Relaxed structures: Pm-3m SrZrO3(100) on F-43m GaSb(100)

2 cells of SrZrO3(100) on 2 of GaSb(100), with [01-1] along [001]; the film is strained by +4.4% and +4.4% in the plane and −1.6% along its normal. The learned potential PET-MAD placed the film on the substrate, for up to three pairs of terminations. DFT then relaxed up to 6 Å on each side of the interface, with the rest of the substrate held and the rest of the film rigid, and the same atoms of each slab alone.

The interface (16 Ga, 30 O, 16 Sb, 10 Sr and 10 Zr atoms), relaxed in r2SCAN+rVV10:
82
Lattice="4.3202 4.3202 0 -4.3202 4.3202 0 0 0 56" pbc="T T F"
Ga -4.312 4.32 6.612
Sb -1.821 4.32 6.728
Sb 1.836 4.323 6.732
Ga -2.161 2.16 8.338
Ga 2.159 2.159 8.335
Sb 0 2.151 9.909
Sb -0.001 6.491 9.909
Ga 0 0 11.428
Ga 0 4.32 11.428
Sb -2.16 4.32 12.955
Sb 2.16 4.32 12.955
Ga -2.16 2.16 14.483
Ga 2.16 2.16 14.483
Sb 0 2.16 16.01
Sb 0 6.48 16.01
Ga 0 0 17.538
Ga 0 4.32 17.538
Sb -2.16 4.32 19.065
Sb 2.16 4.32 19.065
Ga -2.16 2.16 20.592
Ga 2.16 2.16 20.592
Sb 0 2.16 22.12
Sb 0 6.48 22.12
Ga 0 0 23.647
Ga 0 4.32 23.647
Sb -2.142 4.319 25.163
Sb 2.145 4.319 25.167
Ga -2.14 2.162 26.69
Ga -2.14 6.477 26.69
Sb 0.019 1.871 28.234
Sb 0.019 6.771 28.234
Ga 0.014 4.321 29.095
O -0.056 4.321 30.953
Zr -0.185 2.042 31.337
Zr -0.185 6.606 31.338
O 2.132 2.156 31.465
O 2.131 6.488 31.466
O 4.22 4.322 31.745
Sr 1.887 4.324 33.146
O -0.042 2.629 33.219
Sr -2.108 4.325 33.175
O -0.043 6.014 33.219
O -4.034 4.32 35.124
Zr -0.098 2.165 35.235
O 2.128 2.497 35.22
O 2.128 6.142 35.22
Zr -0.097 6.482 35.235
O -0.406 4.32 35.423
O -0.048 2.162 37.243
Sr -2.208 4.322 37.243
Sr 2.112 4.322 37.243
O -0.048 6.482 37.243
Zr -0.048 2.162 39.28
O 2.112 2.162 39.28
O -0.048 4.322 39.28
O 4.272 4.322 39.28
Zr -0.048 6.482 39.28
O 2.112 6.482 39.28
O -0.048 2.162 41.317
Sr -2.208 4.322 41.317
Sr 2.112 4.322 41.317
O -0.048 6.482 41.317
Zr -0.048 2.162 43.353
O 2.112 2.162 43.353
O -0.048 4.322 43.353
O 4.272 4.322 43.353
Zr -0.048 6.482 43.353
O 2.112 6.482 43.353
Sr -1.883 4.35 45.323
Sr 2.437 4.35 45.323
O -0.294 2.135 45.377
O -0.294 6.455 45.377
Zr 0.049 2.141 47.437
O -0.094 4.275 47.379
O 4.226 4.275 47.379
O -2.26 6.37 47.368
O 2.061 6.37 47.368
Zr 0.049 6.461 47.437
Sr -1.848 4.341 49.105
Sr 2.473 4.341 49.105
O -0.421 2.111 49.394
O -0.421 6.431 49.394

The strained slab of Pm-3m SrZrO3(100) alone (30 O, 10 Sr and 10 Zr atoms), relaxed in r2SCAN+rVV10:
50
Lattice="4.3202 4.3202 0 -4.3202 4.3202 0 0 0 32" pbc="T T F"
O -0.014 4.29 6.904
O -2.172 6.454 6.927
Zr -0.116 2.261 7.002
Zr -0.136 6.551 7.007
O -2.176 2.194 7.109
O 4.244 4.29 7.128
Sr 1.943 4.411 8.74
Sr -2.294 4.5 8.745
O 0.183 2.249 8.902
O -0.109 6.228 8.903
Zr -0.137 2.238 10.946
O -3.981 4.294 10.887
O 2.143 6.097 10.896
Zr -0.116 6.572 10.945
O 2.149 2.565 10.984
O -0.447 4.292 11
O -0.043 2.163 12.945
Sr -2.204 4.323 12.945
Sr 2.117 4.323 12.945
O -0.043 6.483 12.945
Zr -0.043 2.163 14.982
O 2.117 2.163 14.982
O -0.044 4.323 14.982
O 4.277 4.323 14.982
Zr -0.043 6.483 14.982
O 2.117 6.483 14.982
O -0.043 2.163 17.019
Sr -2.204 4.323 17.019
Sr 2.117 4.323 17.019
O -0.043 6.483 17.019
Zr -0.043 2.163 19.055
O 2.117 2.163 19.055
O -0.044 4.323 19.055
O 4.277 4.323 19.055
Zr -0.043 6.483 19.055
O 2.117 6.483 19.055
Sr -1.879 4.351 21.025
Sr 2.441 4.351 21.025
O -0.289 2.136 21.079
O -0.289 6.457 21.079
Zr 0.053 2.143 23.14
O -0.089 4.277 23.081
O 4.231 4.277 23.081
O -2.255 6.371 23.071
O 2.065 6.371 23.071
Zr 0.053 6.463 23.14
Sr -1.843 4.342 24.807
Sr 2.477 4.342 24.807
O -0.417 2.112 25.096
O -0.417 6.433 25.096

The interface (16 Ga, 30 O, 16 Sb, 10 Sr and 10 Zr atoms), relaxed in r2SCAN+rVV10:
82
Lattice="4.3202 4.3202 0 -4.3202 4.3202 0 0 0 56" pbc="T T F"
Ga -4.312 4.32 6.757
Sb -1.821 4.32 6.873
Sb 1.836 4.323 6.877
Ga -2.161 2.16 8.482
Ga 2.159 2.159 8.48
Sb 0 2.151 10.054
Sb -0.001 6.491 10.053
Ga 0 0 11.572
Ga 0 4.32 11.572
Sb -2.16 4.32 13.1
Sb 2.16 4.32 13.1
Ga -2.16 2.16 14.627
Ga 2.16 2.16 14.627
Sb 0 2.16 16.155
Sb 0 6.48 16.155
Ga 0 0 17.682
Ga 0 4.32 17.682
Sb -2.16 4.32 19.21
Sb 2.16 4.32 19.21
Ga -2.16 2.16 20.737
Ga 2.16 2.16 20.737
Sb 0 2.16 22.264
Sb 0 6.48 22.264
Ga 0 0 23.792
Ga 0 4.32 23.792
Sb -2.152 4.344 25.302
Sb 2.146 4.317 25.326
Ga -2.096 2.189 26.808
Ga -2.138 6.472 26.872
Sb -0.019 1.844 28.439
Sb 0.055 6.744 28.409
Ga 0.247 4.301 29.242
O 0.78 4.257 31.042
Sr -1.931 2.412 31.3
O -2.959 4.609 31.27
Sr -1.727 6.729 31.309
O 2.916 4.791 32.94
O 0.358 6.576 32.93
Zr 0.568 4.469 33.14
Zr -3.679 4.612 33.084
O 1.096 2.327 33.335
O -1.365 4.031 33.376
O -3.668 4.198 35.128
O 1.005 4.639 35.116
Sr -1.688 2.34 35.201
Sr -1.418 6.881 35.179
O 0.729 2.333 37.151
Zr -3.591 4.493 37.151
O -1.431 4.493 37.151
Zr 0.729 4.493 37.151
O 2.889 4.493 37.151
O 0.729 6.653 37.151
Sr -1.431 2.333 39.188
O -3.591 4.493 39.188
O 0.729 4.493 39.188
Sr -1.431 6.653 39.188
O 0.729 2.333 41.225
Zr -3.591 4.493 41.225
O -1.431 4.493 41.225
Zr 0.729 4.493 41.225
O 2.889 4.493 41.225
O 0.729 6.653 41.225
Sr -1.431 2.333 43.262
O -3.591 4.493 43.262
O 0.729 4.493 43.262
Sr -1.431 6.653 43.262
O 0.733 2.331 45.263
Zr -3.6 4.486 45.26
O -1.427 4.485 45.264
Zr 0.72 4.486 45.26
O 2.893 4.485 45.264
O 0.733 6.652 45.263
O -3.575 4.493 47.339
O 0.746 4.493 47.339
Sr -1.455 2.325 47.529
Sr -1.455 6.646 47.529
O 0.731 2.327 49.22
Zr -3.605 4.49 49.24
O -1.424 4.487 49.218
Zr 0.716 4.49 49.24
O 2.896 4.487 49.218
O 0.731 6.647 49.22

The strained slab of Pm-3m SrZrO3(100) alone (30 O, 10 Sr and 10 Zr atoms), relaxed in r2SCAN+rVV10:
50
Lattice="4.3202 4.3202 0 -4.3202 4.3202 0 0 0 32" pbc="T T F"
O 0.147 0.34 6.972
O 0.851 3.957 6.972
Sr -1.116 2.455 7.199
Sr -1.354 7.014 7.198
O -1.488 4.827 8.666
O 1.016 6.642 8.666
Zr -3.548 4.613 8.877
Zr 0.803 4.581 8.877
O 0.327 2.291 9.182
O 2.802 4.136 9.182
O -3.502 4.193 10.915
O 0.385 4.628 10.915
Sr -1.428 2.572 11.018
Sr -1.236 6.702 11.018
O 0.7 2.349 12.941
Zr -3.62 4.509 12.941
O -1.46 4.509 12.941
Zr 0.7 4.509 12.941
O 2.86 4.509 12.941
O 0.7 6.669 12.941
Sr -1.46 2.349 14.978
O -3.62 4.509 14.978
O 0.7 4.509 14.978
Sr -1.46 6.669 14.978
O 0.7 2.349 17.014
Zr -3.62 4.509 17.014
O -1.46 4.509 17.014
Zr 0.7 4.509 17.014
O 2.86 4.509 17.014
O 0.7 6.669 17.014
Sr -1.46 2.349 19.051
O -3.62 4.509 19.051
O 0.7 4.509 19.051
Sr -1.46 6.669 19.051
Zr -3.629 4.502 21.049
Zr 0.691 4.502 21.049
O 0.704 2.347 21.052
O -1.456 4.501 21.054
O 2.864 4.501 21.054
O 0.704 6.667 21.052
O -3.604 4.508 23.129
O 0.717 4.508 23.129
Sr -1.484 2.341 23.318
Sr -1.484 6.661 23.318
O 0.702 2.343 25.009
Zr -3.634 4.506 25.029
O -1.453 4.502 25.008
Zr 0.687 4.506 25.029
O 2.867 4.502 25.008
O 0.702 6.663 25.009

The interface (16 Ga, 30 O, 16 Sb, 10 Sr and 10 Zr atoms), relaxed in r2SCAN+rVV10:
82
Lattice="4.3202 4.3202 0 -4.3202 4.3202 0 0 0 57.6" pbc="T T F"
Sb 2.071 4.321 6.623
Ga 2.164 2.728 8.608
Ga 2.168 5.904 8.611
Sb 0.003 2.159 10.031
Sb 0.004 6.491 10.027
Ga -4.298 4.324 11.583
Ga -0.023 4.326 11.572
Sb -2.16 4.32 13.112
Sb 2.16 4.32 13.112
Ga -2.16 2.16 14.639
Ga 2.16 2.16 14.639
Sb 0 2.16 16.166
Sb 0 6.48 16.166
Ga 0 0 17.694
Ga 0 4.32 17.694
Sb -2.16 4.32 19.221
Sb 2.16 4.32 19.221
Ga -2.16 2.16 20.749
Ga 2.16 2.16 20.749
Sb 0 2.16 22.276
Sb 0 6.48 22.276
Ga 0 0 23.804
Ga 0 4.32 23.804
Sb -2.16 4.32 25.331
Sb 2.16 4.32 25.331
Ga 2.121 2.158 26.857
Ga 2.147 6.481 26.86
Sb -0.028 2.268 28.428
Sb -0.038 6.31 28.416
Ga -3.94 4.274 29.561
Ga 0.586 4.307 30.212
Sb -1.985 4.886 31.174
O -2.034 3.668 32.851
Sr 0.069 2.288 33.036
O 3.129 4.483 32.99
Sr 0.126 6.756 33.052
O 0.358 4.577 34.586
O -2.115 6.383 34.634
Zr 2.435 4.447 34.815
Zr -1.937 4.335 34.893
O -1.473 2.132 35.128
O -3.905 3.933 35.169
Sr 0.344 2.358 36.931
O 2.392 3.991 36.864
O -1.503 4.451 36.863
Sr 0.1 6.504 36.951
O -1.818 2.141 38.892
O -3.978 4.301 38.892
Zr -1.818 4.301 38.892
O 0.343 4.301 38.892
Zr 2.503 4.301 38.892
O -1.818 6.461 38.892
Sr 0.343 2.141 40.928
O -1.818 4.301 40.928
O 2.503 4.301 40.928
Sr 0.342 6.461 40.928
O -1.818 2.141 42.965
O -3.978 4.301 42.965
Zr -1.818 4.301 42.965
O 0.343 4.301 42.965
Zr 2.503 4.301 42.965
O -1.818 6.461 42.965
Sr 0.343 2.141 45.002
O -1.818 4.301 45.002
O 2.503 4.301 45.002
Sr 0.342 6.461 45.002
O -1.813 2.139 47.003
O -3.974 4.293 47.004
Zr -1.826 4.294 47
O 0.346 4.293 47.004
Zr 2.494 4.294 47
O -1.814 6.459 47.003
O -1.801 4.301 49.079
O 2.519 4.301 49.079
Sr 0.319 2.133 49.269
Sr 0.319 6.453 49.269
O -1.816 2.135 50.96
O -3.971 4.294 50.958
Zr -1.831 4.298 50.98
O 0.349 4.294 50.958
Zr 2.489 4.298 50.98
O -1.816 6.455 50.96
